Relaxed structures: Pm-3m FeCo(110) on P4/nmm SrTiN2(001)

4 cells of FeCo(110) on 3 of SrTiN2(001), with [001] along [110]; the film is strained by +2.8% and −3.1% in the plane and +0.1% along its normal. The learned potential PET-MAD placed the film on the substrate, for up to three pairs of terminations. DFT then relaxed up to 6 Å on each side of the interface, with the rest of the substrate held and the rest of the film rigid, and the same atoms of each slab alone.

The strained slab of Pm-3m FeCo(110) alone (24 Co and 24 Fe atoms), relaxed in r2SCAN+rVV10:
48
Lattice="3.877 3.877 0 -7.7541 3.877 0 0 0 23.04" pbc="T T F"
Fe -0.168 2.134 6.482
Fe -5.014 3.103 6.482
Fe 1.771 4.072 6.482
Fe -3.076 5.042 6.482
Co -2.591 2.619 6.559
Co -0.653 4.557 6.559
Co -5.499 5.526 6.559
Co -3.561 7.465 6.559
Co -1.139 1.166 8.498
Co 0.8 3.104 8.498
Fe -1.623 3.589 8.477
Co -4.046 4.074 8.498
Fe -6.469 4.558 8.477
Fe 0.316 5.527 8.477
Co -2.108 6.012 8.498
Fe -4.531 6.497 8.477
Fe -0.167 2.133 10.508
Co -2.59 2.618 10.514
Fe -5.014 3.102 10.508
Fe 1.771 4.072 10.508
Co -0.652 4.556 10.514
Fe -3.075 5.041 10.508
Co -5.498 5.525 10.514
Co -3.56 7.464 10.514
Co -1.137 1.165 12.521
Co 0.801 3.103 12.521
Fe -1.622 3.588 12.521
Co -4.045 4.072 12.521
Fe -6.468 4.557 12.521
Fe 0.317 5.526 12.521
Co -2.107 6.011 12.521
Fe -4.53 6.495 12.521
Fe -0.168 2.134 14.523
Co -2.591 2.619 14.523
Fe -5.014 3.103 14.523
Fe 1.771 4.072 14.523
Co -0.653 4.557 14.523
Fe -3.076 5.042 14.523
Co -5.499 5.526 14.523
Co -3.56 7.465 14.523
Co -1.137 1.165 16.526
Co 0.801 3.103 16.526
Fe -1.622 3.588 16.526
Co -4.045 4.072 16.526
Fe -6.468 4.557 16.526
Fe 0.317 5.526 16.526
Co -2.107 6.011 16.526
Fe -4.53 6.495 16.526
